Relaxed point defects in LaMgSi (Pnma)

Each is one defect in a periodic cell, named by the atoms that it adds and removes. Nearby atoms may have rearranged, and its site needn't be the most stable one. Unless it was free, the lattice is the bulk crystal's, which may come from another functional.

One La vacancy (La15Mg16Si16), relaxed in r2SCAN:
47
Lattice="-7.5153 -8.787 0 7.5153 0 8.8789 15.0305 17.574 17.7578" pbc="T T T"
Mg -6.421 -7.689 0.538
La -3.89 -5.491 1.546
La -0.18 -1.045 2.987
Si 2.121 1.098 3.298
Mg -2.724 -3.324 3.916
Mg 2.657 -1.022 4.979
Si -2.076 -5.515 5.394
La 0.124 -3.339 6.024
La 3.896 1.098 7.339
Si 1.71 -5.508 7.849
Si 1.74 -1.185 7.928
Mg 6.478 3.273 8.433
Mg 1.02 1.098 9.202
Mg 1.062 -3.349 9.422
Si 5.83 1.098 9.941
Si 5.834 5.481 9.913
La 3.597 -1.081 10.464
La 3.597 3.278 10.464
La 7.365 7.706 11.712
La 7.335 3.242 11.866
Si 9.542 5.45 12.345
Si 9.559 9.885 12.352
Mg 4.791 5.521 12.795
Mg 4.77 1.098 12.902
Mg 10.173 3.219 13.858
Mg 10.18 7.669 13.854
Si 5.387 -1.149 14.314
Si 5.387 3.345 14.314
La 7.64 5.535 14.903
La 11.442 5.462 16.19
La 11.482 9.885 16.171
Si 9.226 7.705 16.728
Si 9.255 3.382 16.807
Mg 14.018 7.731 17.135
Mg 14.018 12.04 17.135
Mg 8.577 5.545 18.301
Si 13.339 9.885 18.753
Si 13.349 14.29 18.792
La 11.141 7.688 19.304
La 14.88 12.065 20.591
Si 17.058 14.321 21.224
Mg 12.341 9.885 21.639
Mg 17.696 12.102 22.733
Si 12.954 7.712 23.152
La 15.181 9.885 23.768
La 18.958 14.309 25.069
Mg 21.508 16.498 26.191

One Mg vacancy (La16Mg15Si16), relaxed in r2SCAN:
47
Lattice="-7.5153 -8.787 0 7.5153 0 8.8789 15.0305 17.574 17.7578" pbc="T T T"
La -3.988 -5.523 1.521
La -0.109 -0.995 2.814
Si 2.153 1.098 3.567
Mg -2.674 -3.303 3.893
Mg 2.739 -1.122 4.957
Si -2.021 -5.483 5.48
La 0.165 -3.256 5.979
La 3.898 1.098 7.289
Si 1.724 -5.429 7.788
Si 1.688 -1.088 7.879
Mg 6.481 3.283 8.394
Mg 1.048 -3.292 9.357
Mg 1.027 1.098 9.385
Si 5.711 1.098 9.863
Si 5.811 5.494 9.915
La 3.575 -1.097 10.454
La 3.575 3.294 10.454
La 7.407 3.192 11.693
La 7.367 7.676 11.773
Si 9.58 5.469 12.297
Si 9.546 9.885 12.375
Mg 4.797 1.098 12.777
Mg 4.841 5.499 12.772
Mg 10.255 3.319 13.836
Mg 10.204 7.662 13.859
Si 5.448 -1.092 14.265
Si 5.448 3.288 14.265
La 7.652 1.098 14.865
La 7.68 5.453 14.858
La 11.454 5.473 16.203
La 11.443 9.885 16.178
Si 9.239 7.626 16.667
Si 9.203 3.285 16.758
Mg 13.967 7.692 17.277
Mg 13.967 12.079 17.277
Mg 8.563 5.489 18.236
Si 13.311 9.885 18.806
Si 13.326 14.277 18.794
La 11.043 7.72 19.279
La 14.882 12.095 20.652
Si 17.095 14.301 21.176
Mg 12.404 9.885 21.698
Mg 17.719 12.108 22.738
Si 13.009 7.679 23.238
La 15.237 9.885 23.922
La 18.969 14.298 25.082
Mg 21.512 16.488 26.151

One Si vacancy (La16Mg16Si15), relaxed in r2SCAN:
47
Lattice="-7.5153 -8.787 0 7.5153 0 8.8789 15.0305 17.574 17.7578" pbc="T T T"
Mg -6.471 -7.689 0.435
La -3.914 -5.462 1.545
La -0.194 -1.086 2.871
Mg -2.701 -3.287 3.94
Mg 2.723 -1.116 4.967
Si -2.057 -5.477 5.472
La 0.188 -3.254 5.965
La 3.912 1.098 7.323
Si 1.679 -5.472 7.819
Si 1.68 -1.099 7.867
Mg 6.45 3.314 8.346
Mg 1.056 -3.299 9.385
Mg 1.029 1.098 9.365
Si 5.824 1.098 9.86
Si 5.826 5.492 9.932
La 3.591 -1.082 10.421
La 3.591 3.278 10.421
La 7.321 3.283 11.75
La 7.349 7.679 11.773
Si 9.589 5.478 12.278
Si 9.583 9.885 12.308
Mg 4.806 1.098 12.821
Mg 4.814 5.484 12.819
Mg 10.238 3.313 13.846
Mg 10.218 7.678 13.828
Si 5.45 -1.084 14.336
Si 5.45 3.281 14.336
La 7.69 1.098 14.798
La 7.704 5.451 14.844
La 11.447 5.512 16.225
La 11.436 9.885 16.233
Si 9.195 3.295 16.746
Si 9.194 7.669 16.698
Mg 13.965 7.715 17.251
Mg 13.965 12.056 17.251
Mg 8.571 5.496 18.264
Si 13.311 9.885 18.843
Si 13.342 14.279 18.811
La 11.117 7.659 19.302
La 14.864 12.092 20.652
Si 17.104 14.293 21.157
Mg 12.349 9.885 21.737
Mg 17.733 12.092 22.707
Si 12.974 7.674 23.23
La 15.204 9.885 23.751
La 18.963 14.259 25.104
Mg 21.48 16.456 26.104
